Relaxed point defects in Al2SSe (R3m)

Each is one defect in a periodic cell, named by the atoms that it adds and removes. Nearby atoms may have rearranged, and its site needn't be the most stable one. Unless it was free, the lattice is the bulk crystal's, which may come from another functional.

One Al vacancy (Al23S12Se12, charge -1), loosely relaxed in r2SCAN+rVV10:
47
Lattice="10.9647 0 0 1.8274 7.3855 8.0784 5.4823 -5.2754 8.0784" pbc="T T T"
Al 3.651 0.051 0.142
Al 10.716 0.127 0.78
Al 7.306 0.013 2.434
Al 3.731 -0.066 2.71
Se 9.496 -0.95 2.874
Se 11.018 1.774 2.909
Se 12.86 -1.072 3.75
Se 7.381 2.073 3.719
Se 5.66 -1.089 3.815
Se 3.698 2.121 3.777
S 12.728 -3.139 6.913
S 9.107 -3.191 7.022
S 7.284 0.038 6.976
S 3.642 0.066 6.962
S 9.07 3.186 6.981
S 12.796 3.199 7.001
S 7.175 6.33 7.008
S 10.935 0.026 7.068
S 5.418 3.233 7.104
S 5.406 -3.251 7.301
S 10.969 6.418 7.286
S 3.398 6.474 7.672
Al 7.315 -2.067 7.998
Al 10.942 -2.129 8.012
Al 14.504 -2.035 7.952
Al 5.463 1.073 8.022
Al 9.09 1.089 8.027
Al 12.794 1.097 8.021
Al 10.923 4.18 7.985
Al 7.281 4.254 8.059
Al 3.578 4.195 8.226
Al 7.436 -2.107 10.53
Al 14.584 -2.101 10.497
Al 11.008 4.084 10.517
Al 11.006 -2.182 10.602
Al 5.533 1.029 10.617
Al 9.129 1.053 10.615
Al 12.858 1.058 10.613
Al 7.347 4.219 10.66
Al 14.662 4.22 10.786
Se 10.997 -0.025 11.725
Se 7.334 -0.062 11.823
Se 14.684 -0.057 11.799
Se 9.19 3.16 11.825
Se 5.566 3.097 11.858
Se 12.782 3.124 11.865
Al 14.476 2.16 16.047

One Al vacancy (Al23S12Se12, charge -3), relaxed in r2SCAN+rVV10:
47
Lattice="10.9647 0 0 1.8274 7.3855 8.0784 5.4823 -5.2754 8.0784" pbc="T T T"
Al 11.082 0.082 2.205
Al 3.579 -0.073 2.53
Al 7.362 -0.041 2.506
Se 5.496 -1.028 3.716
Se 9.211 -1.005 3.702
Se 3.631 2.092 3.668
Se 7.323 2.104 3.68
Se 12.788 -1.056 3.84
Se 10.954 2.106 3.856
S 5.461 -3.024 6.889
S 3.743 6.255 6.913
S 10.902 6.292 6.968
S 9.119 -3.186 7.138
S 12.794 -3.171 7.103
S 3.634 0.037 7.122
S 7.332 -0.004 7.117
S 10.954 0.002 7.085
S 5.498 3.13 7.109
S 9.13 3.135 7.099
S 12.793 3.182 7.116
S 7.305 6.33 7.098
Al 7.165 -2.196 8.031
Al 14.727 -2.17 8.012
Al 3.674 4.35 8.025
Al 10.946 4.345 8.016
Al 5.361 7.278 8.025
Al 9.228 7.303 8.01
Al 10.962 -2.131 8.059
Al 5.496 1.041 8.087
Al 9.131 1.054 8.097
Al 12.776 1.085 8.075
Al 7.313 4.228 8.066
Al 7.204 -2.158 10.618
Al 14.706 -2.161 10.608
Al 10.96 -2.114 10.619
Al 12.784 1.064 10.636
Al 10.957 4.293 10.601
Al 14.642 4.311 10.622
Al 5.484 1.054 10.66
Al 9.14 1.059 10.675
Al 7.311 4.232 10.652
Se 7.31 -0.017 11.825
Se 10.979 -0.014 11.837
Se 14.605 -0.02 11.796
Se 5.478 3.171 11.827
Se 9.156 3.184 11.829
Se 12.798 3.192 11.774

One Al vacancy (Al23S12Se12, charge -2, atomic moments summing to 0.4 μB), relaxed in r2SCAN+rVV10:
47
Lattice="10.9647 0 0 1.8274 7.3855 8.0784 5.4823 -5.2754 8.0784" pbc="T T T"
Al 10.987 -0.001 2.358
Al 3.688 -0.014 2.508
Al 7.272 -0.001 2.503
Se 9.16 -1.038 3.631
Se 10.959 2.095 3.65
Se 12.787 -1.054 3.667
Se 3.652 2.101 3.726
Se 7.314 2.107 3.73
Se 5.487 -1.053 3.774
S 7.317 6.317 7.029
S 9.136 -3.173 7.082
S 12.788 -3.159 7.063
S 5.473 -3.113 7.111
S 3.637 0.045 7.067
S 7.329 0.016 7.064
S 10.962 0.007 7.099
S 5.508 3.133 7.081
S 9.131 3.138 7.064
S 12.784 3.176 7.067
S 3.692 6.3 7.097
S 10.961 6.332 7.148
Al 7.243 -2.131 8.02
Al 14.673 -2.115 8.009
Al 7.322 4.232 8.041
Al 3.675 4.284 8.014
Al 10.944 4.292 8.018
Al 5.444 7.311 8.006
Al 10.964 -2.137 8.055
Al 5.494 1.04 8.062
Al 9.125 1.061 8.081
Al 12.795 1.094 8.067
Al 7.322 -2.085 10.596
Al 10.964 -2.115 10.629
Al 14.599 -2.087 10.584
Al 12.796 1.063 10.647
Al 7.319 4.231 10.643
Al 10.948 4.19 10.593
Al 14.632 4.195 10.591
Al 5.491 1.044 10.655
Al 9.123 1.063 10.669
Se 10.967 -0.003 11.828
Se 14.619 -0.003 11.841
Se 5.489 3.166 11.83
Se 12.793 3.178 11.821
Se 7.31 -0.008 11.865
Se 9.138 3.173 11.857
Al 14.657 2.058 16.083

One Se vacancy (Al24S12Se11, charge +2), relaxed in r2SCAN+rVV10:
47
Lattice="10.9647 0 0 1.8274 7.3855 8.0784 5.4823 -5.2754 8.0784" pbc="T T T"
Al 3.657 0.002 2.603
Al 7.315 -0.003 2.587
Al 10.961 0.011 2.559
Se 9.143 -1.069 3.748
Se 10.957 2.141 3.727
Se 5.493 -1.063 3.781
Se 12.787 -1.043 3.773
Se 3.671 2.171 3.8
Se 7.293 2.163 3.789
S 5.487 -3.172 7.037
S 9.118 -3.184 6.994
S 12.811 -3.183 6.991
S 3.691 -0.006 7.015
S 7.284 -0.013 7.001
S 9.142 3.2 6.998
S 12.798 3.202 7.004
S 10.968 0.004 7.074
S 5.486 3.176 7.088
S 3.672 6.324 7.101
S 7.307 6.313 7.103
S 10.966 6.34 7.069
Al 10.966 -2.16 7.902
Al 9.095 1.084 7.898
Al 12.835 1.086 7.904
Al 7.309 -2.119 8.016
Al 14.622 -2.122 8.011
Al 10.967 4.228 8.032
Al 9.147 -5.264 8.077
Al 5.494 1.065 8.053
Al 3.651 4.214 8.083
Al 7.324 4.198 8.082
Al 10.959 -2.593 10.436
Al 8.731 1.311 10.433
Al 13.177 1.31 10.442
Al 7.317 -2.11 10.606
Al 14.603 -2.112 10.595
Al 10.958 4.203 10.626
Al 5.484 1.061 10.687
Al 7.319 4.204 10.698
Al 14.618 4.22 10.694
Se 14.565 -0.008 11.846
Se 7.358 -0.005 11.857
Se 9.181 3.113 11.899
Se 12.754 3.126 11.894
Se 5.483 3.164 11.887
Al 7.315 2.115 16.142
Al 14.62 2.117 16.138

One Se vacancy (Al24S12Se11, charge -2), loosely relaxed in r2SCAN+rVV10:
47
Lattice="10.9647 0 0 1.8274 7.3855 8.0784 5.4823 -5.2754 8.0784" pbc="T T T"
Al 3.703 0.143 2.52
Al 7.293 0.076 2.517
Al 10.968 0.044 2.554
Se 5.476 -1 3.703
Se 9.135 -1.01 3.71
Se 12.826 -1.001 3.693
Se 7.302 2.172 3.695
Se 10.996 2.18 3.706
Se 3.751 2.261 3.668
S 9.061 -3.192 6.922
S 12.859 -3.192 6.947
S 10.936 -0.107 6.923
S 5.474 -3.176 7.042
S 7.289 0.009 7.047
S 7.303 6.312 7.047
S 3.64 0.015 7.09
S 9.147 3.115 7.103
S 12.785 3.088 7.121
S 5.482 3.162 7.087
S 3.654 6.294 7.087
S 10.967 6.282 7.07
Al 9.152 -5.224 8.038
Al 10.955 -2.259 7.969
Al 7.308 -2.11 8.021
Al 14.61 -2.106 8.047
Al 9.206 0.946 8.089
Al 12.658 0.91 8.124
Al 5.481 1.038 8.094
Al 3.632 4.184 8.099
Al 7.326 4.201 8.071
Al 10.974 4.163 8.116
Al 11.066 -1.879 10.471
Al 7.358 -2.034 10.603
Al 14.609 -2.04 10.621
Al 12.219 0.831 10.639
Al 9.606 1.003 10.63
Al 7.329 4.233 10.643
Al 5.494 1.052 10.679
Al 10.981 4.194 10.682
Al 14.582 4.212 10.674
Se 7.474 0.063 11.77
Se 14.472 0.064 11.759
Se 12.789 3.124 11.818
Se 5.492 3.19 11.821
Se 9.124 3.173 11.815
Al 14.615 2.135 16.109
Al 18.264 2.096 16.13

One S vacancy (Al24S11Se12, charge +2), relaxed in r2SCAN+rVV10:
47
Lattice="10.9647 0 0 1.8274 7.3855 8.0784 5.4823 -5.2754 8.0784" pbc="T T T"
Al 3.658 0.002 2.523
Al 7.306 0.002 2.529
Al 10.964 -0.004 2.505
Se 5.482 -1.058 3.692
Se 12.79 -1.058 3.687
Se 9.142 -1.047 3.704
Se 10.962 2.096 3.71
Se 3.622 2.084 3.773
Se 7.331 2.083 3.779
S 9.143 -3.157 6.984
S 12.806 -3.186 6.977
S 5.485 -3.132 7.032
S 3.644 0.01 6.995
S 7.317 0.016 6.998
S 5.479 3.183 6.98
S 9.145 3.171 6.976
S 12.803 3.168 6.973
S 3.657 6.342 6.994
S 7.312 6.33 7.002
S 10.981 6.298 7.017
Al 5.478 1.075 7.984
Al 7.298 4.241 7.991
Al 10.977 4.206 8.05
Al 3.668 4.253 7.995
Al 7.318 -2.106 8.054
Al 14.613 -2.115 8.051
Al 10.98 -2.672 8.234
Al 8.684 1.348 8.247
Al 13.229 1.333 8.234
Al 7.311 -2.114 10.638
Al 14.606 -2.125 10.633
Al 5.472 1.075 10.618
Al 7.305 4.208 10.606
Al 10.961 4.215 10.639
Al 14.623 4.209 10.604
Al 10.962 -2.177 10.755
Al 9.083 1.094 10.771
Al 12.822 1.086 10.757
Se 7.264 -0.012 11.842
Se 10.957 -0.006 11.773
Se 14.643 -0.019 11.83
Se 5.483 3.17 11.798
Se 12.797 3.204 11.85
Se 9.127 3.213 11.863
Al 7.311 2.125 16.09
Al 10.949 2.095 16.077
Al 14.651 2.07 16.078

One S vacancy (Al24S11Se12, charge -2), loosely relaxed in r2SCAN+rVV10:
47
Lattice="10.9647 0 0 1.8274 7.3855 8.0784 5.4823 -5.2754 8.0784" pbc="T T T"
Al 3.661 0.01 2.581
Al 7.311 0.035 2.574
Al 10.957 -0.006 2.555
Se 5.496 -1.09 3.731
Se 9.139 -1.076 3.74
Se 12.782 -1.069 3.745
Se 10.971 2.108 3.734
Se 3.62 2.099 3.8
Se 7.344 2.094 3.828
S 9.039 -3.227 7.043
S 12.807 3.286 7.028
S 5.389 -3.118 7.094
S 12.653 -3.05 7.108
S 7.359 0.022 7.083
S 3.511 0.055 7.073
S 9.166 3.104 7.073
S 5.48 3.183 7.056
S 3.627 6.355 7.077
S 7.285 6.354 7.097
S 10.909 6.401 7.081
Al 7.284 -2.056 8.019
Al 9.848 0.667 8.007
Al 5.46 1.022 7.981
Al 12.502 1.179 8.041
Al 7.372 4.177 8.003
Al 10.923 4.223 8.007
Al 9.104 -5.254 8.085
Al 12.728 -5.163 8.074
Al 16.406 -5.239 8.055
Al 14.502 -2.03 8.066
Al 10.699 -1.949 8.099
Al 3.649 4.241 8.05
Al 9.323 0.958 10.49
Al 10.972 -2.208 10.649
Al 7.323 -2.118 10.596
Al 5.489 1.029 10.559
Al 12.857 1.032 10.602
Al 7.332 4.194 10.577
Al 10.985 4.203 10.584
Al 14.616 4.201 10.623
Al 14.604 -2.093 10.658
Se 7.388 0.029 11.699
Se 9.163 3.097 11.72
Se 5.501 3.145 11.774
Se 12.795 3.158 11.821
Se 11.06 -0.063 11.851
Se 14.69 0.005 11.862

One interstitial Al atom (Al25S12Se12, charge +3), relaxed in r2SCAN+rVV10:
49
Lattice="10.9647 0 0 1.8274 7.3855 8.0784 5.4823 -5.2754 8.0784" pbc="T T T"
Al 3.668 -0.009 2.547
Al 10.964 0.012 2.516
Al 7.295 -0.101 2.576
Se 9.152 -1.056 3.732
Se 12.79 -1.054 3.697
Se 3.663 2.113 3.73
Se 10.952 2.114 3.739
Se 7.315 2.194 3.693
Se 5.476 -0.994 3.85
Al 7.332 4.199 5.392
S 5.49 -3.163 6.966
S 9.142 -3.195 6.979
S 12.781 -3.177 6.992
S 3.668 0.031 6.99
S 10.943 0.023 6.991
S 12.781 3.199 6.989
S 3.65 6.335 6.997
S 10.957 6.347 7.006
S 7.316 -0.01 7.067
S 5.618 3.232 7.061
S 8.998 3.233 7.057
S 7.319 6.162 7.067
Al 14.632 -2.108 7.936
Al 7.312 -2.162 8.013
Al 10.948 -2.113 7.951
Al 5.481 1.01 8.041
Al 9.14 1.009 8.038
Al 12.787 1.075 7.952
Al 3.628 4.26 8.009
Al 10.981 4.271 8.016
Al 7.304 4.209 8.392
Al 14.689 -2.152 10.512
Al 10.899 -2.15 10.522
Al 12.795 1.104 10.519
Al 7.304 -2.141 10.604
Al 10.933 4.214 10.624
Al 14.644 4.217 10.615
Al 5.54 1.124 10.672
Al 9.079 1.123 10.68
Al 7.31 4.208 10.941
Se 11.045 -0.054 11.792
Se 14.553 -0.052 11.784
Se 7.311 -0.024 11.826
Se 12.791 3.156 11.763
Se 5.416 3.146 11.947
Se 9.202 3.143 11.953
Al 7.309 2.141 16.082
Al 10.922 2.115 16.095
Al 14.66 2.136 16.101

One interstitial Al atom (Al25S12Se12, charge -1), loosely relaxed in r2SCAN+rVV10:
49
Lattice="10.9647 0 0 1.8274 7.3855 8.0784 5.4823 -5.2754 8.0784" pbc="T T T"
Al 10.948 0.018 2.47
Al 3.726 0.073 2.55
Al 7.407 0.057 2.531
Se 9.191 -1.041 3.736
Se 12.841 -0.991 3.699
Se 5.528 -0.981 3.771
Se 7.277 2.12 3.834
Se 11.084 2.113 3.772
Se 3.721 2.17 3.763
S 12.772 3.344 6.911
S 9.152 -3.108 6.993
S 7.242 -0.001 7.048
S 10.886 0.106 7.036
S 9.113 3.225 7.042
S 3.817 6.307 6.974
S 10.989 6.328 7.013
S 5.542 -3.265 7.123
S 3.545 0.158 7.087
S 5.505 3.189 7.059
S 12.887 -3.062 7.24
Al 9.219 -5.203 8.029
Al 9.055 1.106 8.023
Al 12.698 1.309 7.985
Al 3.665 4.245 8.025
Al 7.309 4.324 8.023
Al 10.972 4.263 8.033
Al 1.973 7.232 7.996
Al 7.327 -2.121 8.057
Al 10.922 -2.015 8.081
Al 5.434 1.082 8.054
Al 9.165 7.364 8.086
Al 14.836 -3.476 8.755
Al 13.528 -1.162 8.761
Al 12.785 1.083 10.542
Al 7.397 -2.072 10.637
Al 11.047 -2.016 10.605
Al 5.507 1.122 10.621
Al 9.108 1.124 10.593
Al 11.022 4.237 10.614
Al 7.328 4.349 10.604
Al 14.61 4.281 10.609
Al 14.642 -2.07 10.92
Se 7.315 0.049 11.81
Se 10.955 0.098 11.77
Se 5.514 3.244 11.77
Se 9.14 3.235 11.765
Se 12.828 3.209 11.834
Se 14.642 0.144 11.871
S 12.821 1.124 15.044

One interstitial Al atom (Al25S12Se12, charge -3), relaxed in r2SCAN+rVV10:
49
Lattice="10.9647 0 0 1.8274 7.3855 8.0784 5.4823 -5.2754 8.0784" pbc="T T T"
Al 3.739 -0.018 2.399
Al 11.016 -0.134 2.473
Al 7.357 -0.149 2.554
Se 3.609 2.1 3.587
Se 5.459 -1.084 3.738
Se 12.864 -1.083 3.683
Se 10.955 2.046 3.702
Se 7.312 2.08 3.698
Se 9.21 -1.045 3.846
S 5.452 3.099 6.733
S 5.388 -3.194 6.935
S 10.897 0.111 6.948
S 9.009 -3.101 6.969
S 12.682 -3.083 6.952
S 7.263 6.324 7.035
S 3.621 -0.049 7.056
S 7.263 0.036 7.062
S 12.948 3.089 7.079
S 9.015 3.264 7.121
S 11.068 6.089 7.158
Al 14.545 -2.188 7.991
Al 7.179 -2.119 7.958
Al 10.863 -2.036 7.955
Al 12.752 1.018 8.036
Al 5.422 1.144 7.964
Al 9.116 1.167 8.014
Al 3.843 4.221 7.976
Al 7.074 4.155 7.994
Al 11.832 -4.673 8.483
Al 12.207 4.66 8.613
Al 9.526 5.195 8.695
Al 7.219 -2.169 10.518
Al 10.974 -2.249 10.465
Al 5.46 1.176 10.544
Al 7.363 4.239 10.53
Al 14.637 4.233 10.509
Al 14.622 -2.208 10.565
Al 9.172 0.993 10.575
Al 12.751 0.968 10.602
Al 10.948 4.219 10.76
Se 14.653 -0.051 11.691
Se 7.267 -0.031 11.657
Se 10.952 -0.095 11.787
Se 9.116 3.068 11.823
Se 12.866 3.072 11.787
Se 5.506 3.176 11.834
S 9.136 1.067 15.008
Al 7.321 2.07 16.098
Al 10.927 2.136 16.051

One interstitial Se atom (Al24S12Se13, charge +2), loosely relaxed in r2SCAN+rVV10:
49
Lattice="10.9647 0 0 1.8274 7.3855 8.0784 5.4823 -5.2754 8.0784" pbc="T T T"
Al 3.697 -0.06 2.48
Al 7.234 -0.06 2.512
Al 11.025 -0.019 2.48
Se 9.146 -1.106 3.583
Se 12.822 -1.108 3.639
Se 3.678 2.052 3.633
Se 5.47 -1.095 3.749
Se 10.987 2.036 3.739
Se 7.299 2.023 3.753
S 12.978 3.243 6.451
S 9.025 3.085 6.814
S 7.311 6.281 6.928
S 5.42 -3.137 7.024
S 7.237 -0.023 7.008
S 10.886 -0.02 6.983
S 5.495 3.145 7.038
S 3.648 6.334 6.987
S 12.832 -3.168 7.096
S 9.131 -3.148 7.057
S 10.976 6.283 7.078
S 3.54 0.048 7.225
Al 11.023 4.032 7.382
Al 12.641 1.279 7.552
Al 3.617 4.197 7.937
Al 7.253 -2.109 8.031
Al 9.061 1.05 8.008
Al 7.338 4.139 8
Al 10.985 -2.111 8.057
Al 14.608 -2.124 8.146
Al 5.476 1.058 8.069
Se 11.525 2.727 9.329
Al 7.298 -2.145 10.596
Al 11.019 -2.142 10.625
Al 5.493 1.049 10.622
Al 9.139 1.08 10.59
Al 14.569 4.133 10.57
Al 7.344 4.226 10.604
Al 14.609 -2.186 10.702
Al 11.035 3.951 11.361
Se 5.491 3.171 11.736
Se 7.315 -0.026 11.758
Se 10.837 -0.086 11.941
Se 14.783 -0.115 11.976
Se 8.977 3.057 12.004
Se 13.05 3.349 12.414
Al 12.82 1.005 12.549
Al 7.341 2.141 16.085
Al 10.921 2.114 16.067
Al 14.629 2.101 16.102

One interstitial Se atom (Al24S12Se13, charge +4), loosely relaxed in r2SCAN+rVV10:
49
Lattice="10.9647 0 0 1.8274 7.3855 8.0784 5.4823 -5.2754 8.0784" pbc="T T T"
Al 3.672 -0.103 2.494
Al 10.948 -0.113 2.514
Al 7.313 -0.042 2.55
Se 3.658 2.105 3.548
Se 11.013 2.092 3.572
Se 5.492 -1.081 3.724
Se 9.128 -1.079 3.753
Se 12.799 -1.04 3.756
Se 7.313 1.889 4.134
S 12.779 -3.324 6.686
S 3.777 0.096 6.695
S 10.823 0.086 6.694
S 7.305 0.05 7.032
S 5.489 3.185 7.015
S 9.135 3.151 7.007
S 7.319 6.318 7.029
S 10.967 6.314 7.017
S 3.628 6.354 6.978
S 9.155 -3.147 7.143
S 5.436 -3.144 7.175
S 12.791 3.135 7.188
Al 11.069 -2.044 7.381
Al 14.486 -2.036 7.384
Al 12.782 0.929 7.419
Al 7.303 -2.005 8.046
Al 5.497 1.112 8.03
Al 9.113 1.091 8.043
Al 7.324 4.207 8.036
Al 3.721 4.284 8.038
Al 5.468 7.307 8.028
Al 9.148 7.332 8.022
Al 10.889 4.235 8.052
Al 12.778 7.304 8.053
Se 12.787 -1.049 9.367
Al 7.323 -1.979 10.551
Al 5.493 1.097 10.636
Al 7.342 4.193 10.621
Al 10.861 4.232 10.599
Al 14.727 4.268 10.589
Al 9.141 1.096 10.664
Al 11.127 -2.023 11.318
Al 14.502 -2.043 11.373
Al 12.799 0.91 11.376
Se 12.805 3.2 11.636
Se 7.31 0.038 11.827
Se 5.509 3.18 11.828
Se 9.138 3.168 11.878
Se 10.795 0.096 12.243
Se 14.813 0.105 12.225

One interstitial Se atom (Al24S12Se13, charge -2), loosely relaxed in r2SCAN+rVV10:
49
Lattice="10.9647 0 0 1.8274 7.3855 8.0784 5.4823 -5.2754 8.0784" pbc="T T T"
Al 3.624 0.072 2.457
Al 7.308 0.166 2.45
Al 10.989 0.162 2.465
Se 5.478 -0.913 3.624
Se 9.148 -0.881 3.634
Se 3.659 2.192 3.611
Se 7.293 2.256 3.634
Se 11.03 2.267 3.618
Se 12.776 -0.969 3.668
Se 9.123 3.495 6.497
S 5.405 -3.127 6.892
S 12.859 -3.147 6.869
S 10.973 -0.102 6.868
S 7.299 -0.044 6.906
S 9.131 -3.151 7.017
S 3.646 0.078 7.02
S 5.491 3.223 7.054
S 12.74 3.194 7.074
Al 7.222 -2.106 7.919
Al 11.049 -2.139 7.931
Al 5.57 1.061 7.948
Al 7.433 4.306 7.904
Al 10.813 4.309 7.913
Al 5.467 -5.174 7.969
Al 12.814 -5.192 7.95
Al 14.604 -2.063 7.957
Al 12.661 1.025 7.956
Al 3.63 4.259 7.969
Al 9.157 -0.118 8.436
S 9.304 1.912 9.257
Al 7.445 -1.91 10.427
Al 14.631 -2.025 10.544
Al 10.882 -1.944 10.456
Al 5.553 1.143 10.502
Al 12.687 1.102 10.508
Al 7.435 4.334 10.517
Al 14.6 4.336 10.514
Al 10.832 4.374 10.52
Al 9.178 1.291 11.335
Se 14.623 0.162 11.609
Se 5.518 3.287 11.624
Se 12.725 3.265 11.612
Se 7.228 0.052 11.904
Se 11.072 0.002 11.969
Se 9.134 3.559 12.13
S 9.107 1.104 15.045
S 16.479 1.179 15.041
S 12.763 1.2 15.072
Al 10.935 2.155 16.063

One interstitial Se atom (Al24S12Se13, charge -4), loosely relaxed in r2SCAN+rVV10:
49
Lattice="10.9647 0 0 1.8274 7.3855 8.0784 5.4823 -5.2754 8.0784" pbc="T T T"
Al 3.524 0.029 0.048
Al 7.227 -0.011 0.072
Al 10.885 -0.106 2.601
Al 3.559 0.044 2.599
Al 7.255 0.026 2.638
Se 5.397 -1.101 3.681
Se 7.229 2.159 3.748
Se 12.759 -1.087 3.8
Se 10.921 2.032 3.761
Se 3.613 2.149 3.769
Se 9.066 -0.91 3.964
S 6.932 -0.147 6.718
S 9.068 3.253 6.845
S 10.907 -0.031 6.96
S 14.403 -0.034 7.118
S 10.8 6.278 7.143
S 5.332 -3.261 7.167
S 12.642 -3.167 7.179
S 8.979 -3.126 7.176
S 5.419 3.082 7.168
S 12.717 3.131 7.245
S 3.563 6.279 7.163
S 7.202 6.314 7.198
Al 8.858 1.002 7.261
Al 10.814 -2.056 8.124
Al 7.283 4.11 8.087
Al 12.629 7.254 8.148
Al 14.535 -2.091 8.153
Al 7.024 -2.001 8.2
Al 5.314 0.831 8.206
Al 3.606 4.15 8.185
Al 12.568 1.066 8.272
Al 10.858 4.065 8.28
Se 8.306 0.825 9.483
Al 10.255 1.804 10.249
Al 14.625 -2.072 10.7
Al 10.876 -1.952 10.703
Al 7.429 4.096 10.654
Al 14.658 4.149 10.708
Al 7.184 -1.926 10.766
Al 5.535 0.868 10.773
Al 12.849 0.992 10.773
Al 11.054 4.41 10.767
Se 5.571 3.115 11.851
Se 12.842 3.158 11.931
Se 14.599 -0.038 12.005
Se 10.949 0.079 11.973
Se 9.252 3.267 11.997
Se 7.084 -0.134 12.287

One interstitial Se atom (Al24S12Se13, charge -3, atomic moments summing to 0.2 μB), loosely relaxed in r2SCAN+rVV10:
49
Lattice="10.9647 0 0 1.8274 7.3855 8.0784 5.4823 -5.2754 8.0784" pbc="T T T"
Al 3.526 0.007 0.049
Al 7.235 -0.028 0.079
Al 10.891 -0.061 2.615
Al 3.569 0.04 2.598
Al 7.251 0.021 2.647
Se 5.391 -1.098 3.702
Se 3.6 2.165 3.738
Se 12.759 -1.066 3.809
Se 10.918 2.053 3.764
Se 7.214 2.155 3.772
Se 9.069 -0.925 3.948
S 6.935 -0.159 6.719
S 9.072 3.233 6.885
S 10.909 -0.04 6.955
S 14.407 -0.033 7.119
S 3.555 6.306 7.128
S 5.32 -3.247 7.166
S 12.66 -3.183 7.178
S 8.99 -3.127 7.202
S 5.43 3.066 7.184
S 7.204 6.315 7.187
S 10.814 6.259 7.152
Al 8.871 0.98 7.315
S 12.747 3.135 7.252
Al 10.842 -2.055 8.131
Al 7.287 4.128 8.097
Al 12.631 7.281 8.137
Al 14.509 -2.093 8.16
Al 7.069 -2.028 8.172
Al 5.332 0.853 8.18
Al 3.629 4.197 8.154
Al 12.563 1.053 8.26
Al 10.858 4.04 8.262
Se 8.306 0.761 9.516
Al 10.253 1.779 10.248
Al 14.592 -2.066 10.726
Al 10.889 -1.943 10.703
Al 7.417 4.112 10.665
Al 14.674 4.206 10.689
Al 7.189 -1.909 10.755
Al 5.562 0.856 10.769
Al 12.844 0.967 10.772
Al 10.973 4.398 10.772
Se 5.543 3.106 11.813
Se 12.829 3.187 11.848
Se 14.597 -0.016 12.009
Se 10.945 0.084 11.976
Se 9.225 3.251 12
Se 7.063 -0.151 12.318

One interstitial S atom (Al24S13Se12, charge +2), relaxed in r2SCAN+rVV10:
49
Lattice="10.9647 0 0 1.8274 7.3855 8.0784 5.4823 -5.2754 8.0784" pbc="T T T"
Al 3.669 -0.078 2.507
Al 10.953 -0.073 2.514
Al 7.298 0.03 2.578
Se 3.7 2.133 3.55
Se 10.934 2.135 3.564
Se 5.483 -1.07 3.733
Se 9.125 -1.064 3.715
Se 12.796 -1.003 3.757
Se 7.298 1.868 4.284
S 12.807 -3.377 6.54
S 7.32 0.003 7.023
S 3.644 0.091 6.98
S 10.973 0.086 6.981
S 9.152 3.147 7.031
S 12.796 3.213 6.971
S 7.327 6.316 7.017
S 10.96 6.32 7.03
S 3.657 6.374 6.973
S 5.473 3.179 7.068
S 5.419 -3.127 7.226
S 9.225 -3.121 7.243
Al 11.213 -2.087 7.516
Al 14.404 -2.087 7.482
Al 5.516 1.066 8.045
Al 12.789 1.147 8.042
Al 7.334 4.216 8.03
Al 10.977 4.208 8.02
Al 3.629 4.271 8.014
Al 5.497 7.308 8.037
Al 12.79 7.311 8.043
Al 7.317 -2.009 8.1
Al 9.117 1.06 8.058
S 12.764 -1.759 9.366
Al 7.311 -1.967 10.612
Al 5.522 1.063 10.622
Al 12.784 1.163 10.614
Al 7.344 4.219 10.598
Al 10.945 4.213 10.596
Al 14.599 4.274 10.603
Al 9.104 1.076 10.653
Al 11.224 -2.055 11.236
Al 14.367 -2.071 11.267
Se 5.486 3.194 11.743
Se 9.14 3.181 11.831
Se 12.777 3.249 11.817
Se 7.305 0.043 11.901
Se 10.983 0.161 11.925
Se 14.608 0.16 11.9
Al 14.622 2.103 16.08

One interstitial S atom (Al24S13Se12, charge +4), relaxed in r2SCAN+rVV10:
49
Lattice="10.9647 0 0 1.8274 7.3855 8.0784 5.4823 -5.2754 8.0784" pbc="T T T"
Al 3.67 -0.103 2.491
Al 10.951 -0.12 2.515
Al 7.326 -0.051 2.555
Se 3.699 2.131 3.485
Se 11.018 2.094 3.56
Se 5.493 -1.071 3.725
Se 9.138 -1.083 3.768
Se 12.801 -1.029 3.769
Se 7.309 1.915 4.09
S 12.771 -3.315 6.731
S 3.76 0.089 6.754
S 10.827 0.08 6.758
S 7.3 0.058 7.014
S 5.487 3.181 7.011
S 9.127 3.151 6.998
S 3.627 6.346 6.958
S 7.319 6.313 7.032
S 10.963 6.306 7.007
S 5.42 -3.146 7.207
S 9.147 -3.146 7.167
S 12.789 3.104 7.249
Al 11.059 -2.047 7.426
Al 14.474 -2.035 7.437
Al 12.777 0.895 7.519
Al 7.291 -1.988 8.05
Al 5.512 1.12 8.043
Al 7.319 4.204 8.04
Al 3.729 4.286 8.038
Al 5.462 7.292 8.027
Al 9.148 7.312 8.034
Al 12.779 7.285 8.05
Al 9.085 1.105 8.058
Al 10.874 4.234 8.053
S 12.785 -1.048 9.369
Al 7.325 -1.961 10.552
Al 5.518 1.112 10.645
Al 7.343 4.194 10.633
Al 10.847 4.24 10.599
Al 14.74 4.287 10.587
Al 9.119 1.113 10.676
Al 11.169 -1.995 11.19
Al 12.802 0.871 11.242
Al 14.509 -2.038 11.336
Se 12.808 3.163 11.559
Se 5.506 3.19 11.844
Se 7.311 0.037 11.857
Se 9.141 3.178 11.9
Se 10.821 0.091 12.18
Se 14.795 0.112 12.179
